Relaxed surfaces of SeS3Cd4 (I-42m)

Miller indices refer to the conventional cell with roughly a = 5.9 Å, c = 11.9 Å. A slab's termination, or an adsorbate's site, needn't be the most stable one. Unless it was free, the lattice is the bulk crystal's, which may come from another functional.

A (110) slab (12 Cd, 9 S and 3 Se atoms), relaxed in r2SCAN with the first 8 atoms held:
24
Lattice="7.2738 0 0 -2.422 6.8587 0 0 0 24.9425" pbc="T T F"
Se 0 0 11.391
Cd 2.489 0.886 11.391
S 2.426 3.429 11.391
Cd 4.845 4.216 11.391
Cd 1.185 4.307 13.43
S 3.637 0 13.491
S -1.211 3.429 13.491
Cd 6.032 0.878 13.552
Se 2.335 3.494 6.967
S 7.232 0.03 7.063
Cd 2.119 1.033 7.688
Cd 4.584 4.517 7.688
Cd 6.069 0.852 9.14
Cd 1.249 4.262 9.243
S -1.172 3.403 9.324
S 1.253 6.831 9.324
Se 2.457 3.407 15.566
S -2.405 6.847 15.592
Cd 2.449 0.762 15.656
Cd 4.948 4.296 15.656
Cd 5.741 1.084 17.226
Cd 0.876 4.526 17.292
S 3.574 0.057 17.806
S 5.989 3.469 17.806

A (102) slab (20 Cd, 15 S and 5 Se atoms), relaxed in r2SCAN:
40
Lattice="5.9406 0 0 0 16.7993 0 0 0 22.8914" pbc="T T F"
Se 5.906 0.004 6.974
S 5.928 4.175 7.14
S 0.02 12.572 7.129
S 5.915 8.446 7.151
Cd 1.237 2.123 7.703
Cd 1.081 6.312 7.668
Cd 1.199 10.497 7.749
Cd 1.193 14.664 7.707
Cd 4.532 12.605 9.208
Cd 4.595 4.131 9.284
Se 3.079 6.306 9.339
Cd 4.621 8.465 9.317
S 3.086 14.708 9.334
Cd 4.574 16.791 9.25
S 3.081 2.074 9.378
S 3.085 10.505 9.382
Cd 1.535 2.105 11.415
S 0.064 4.198 11.446
Se 0.067 12.598 11.446
Cd 1.627 14.749 11.42
S 0.076 16.794 11.4
Cd 1.535 6.292 11.477
S 0.076 8.402 11.492
Cd 1.627 10.446 11.471
S 3.081 6.322 13.514
S 3.085 14.69 13.51
Se 3.079 2.09 13.553
Cd 4.595 4.266 13.607
Cd 4.574 8.404 13.641
S 3.086 10.488 13.557
Cd 4.621 16.731 13.574
Cd 4.532 12.59 13.684
Cd 1.199 14.698 15.142
Cd 1.081 2.084 15.223
Cd 1.237 6.274 15.189
Cd 1.193 10.531 15.184
S 5.915 16.749 15.741
S 5.928 4.222 15.751
S 0.02 12.623 15.762
Se 5.906 8.393 15.918

A (001) slab (12 Cd, 9 S and 3 Se atoms), relaxed in r2SCAN with the first 14 atoms held:
24
Lattice="5.9406 0 0 0 5.9406 0 0 0 32.1947" pbc="T T F"
Se 0 0 11.608
S 2.97 2.97 11.608
Cd 4.412 1.528 13.128
Cd 1.528 4.412 13.128
S 2.97 0 14.577
S 0 2.97 14.577
Cd 1.442 1.442 16.025
Cd 4.498 4.498 16.025
S 0 0 17.546
Se 2.97 2.97 17.546
Cd 4.498 1.442 19.066
Cd 1.442 4.498 19.066
S 2.97 0 20.515
S 0 2.97 20.515
Cd 1.443 4.497 8.362
S 3.129 0.155 8.586
S 5.786 2.812 8.586
Cd 1.527 1.527 10.071
Cd 4.413 4.413 10.071
Cd 1.507 1.5 21.979
Cd 4.441 4.433 21.979
S 3.138 2.802 23.477
Se 5.717 0.224 23.6
Cd 1.498 4.443 23.768

A (103) slab (32 Cd, 24 S and 8 Se atoms), relaxed in r2SCAN with the first 22 atoms held:
64
Lattice="11.1126 0 0 3.1758 11.449 0 0 0 27.5574" pbc="T T F"
Cd 5.488 3.057 11.714
Cd 7.076 8.781 11.714
Se 7.934 3.964 12.132
Se 9.522 9.689 12.132
Cd 9.564 1.926 12.549
Cd 11.152 7.651 12.549
S 11.903 2.863 12.955
S 13.491 8.588 12.955
Cd 2.404 0.919 13.313
Cd 3.992 6.644 13.313
S 4.759 1.763 13.779
S 6.346 7.487 13.779
Cd 7.93 5.551 14.244
Cd 9.518 11.276 14.244
S 8.727 0.662 14.602
S 10.315 6.386 14.602
Cd 11.837 4.378 15.008
Cd 13.425 10.103 15.008
Se 3.171 5.285 15.426
Se 4.759 11.01 15.426
Cd 4.8 3.248 15.844
Cd 6.388 8.972 15.844
S 6.131 10.422 7.042
S 8.842 3.879 7.889
Cd 7.923 9.179 7.942
S 10.362 9.509 7.921
Cd 6.982 2.656 8.585
Se 1.788 2.835 8.595
Se 3.193 8.569 8.587
Cd 2.839 0.451 8.938
Cd 10.47 2.212 8.874
Cd 11.869 7.848 8.938
Cd 4.705 6.842 9.65
S 7.166 7.286 9.631
S 5.379 1.402 9.746
Cd 8.765 5.37 10.006
Cd 10.333 10.951 9.963
S 9.511 0.485 10.438
S 11.139 6.087 10.543
Cd 1.651 4.092 10.87
Cd 3.195 9.931 10.866
S 3.99 5.081 11.293
S 5.552 10.809 11.295
S 7.153 4.179 16.261
S 8.713 9.954 16.265
Cd 8.694 2.14 16.712
Cd 10.244 7.971 16.667
S 11.13 3.046 17.066
S 12.643 8.826 17.07
Cd 1.582 1.043 17.598
Cd 3.143 6.932 17.552
S 4.075 1.779 17.825
Cd 7.371 6.065 17.886
S 5.514 7.734 17.919
Cd 11.183 5.01 18.598
Cd 8.962 11.108 18.636
Cd 12.921 10.727 18.704
Se 7.954 1.084 18.96
Cd 3.315 3.674 18.975
Se 9.511 6.871 18.988
S 2.296 5.663 19.641
Cd 5.89 9.732 19.602
S 3.996 11.308 19.662
S 8.065 9.891 20.51
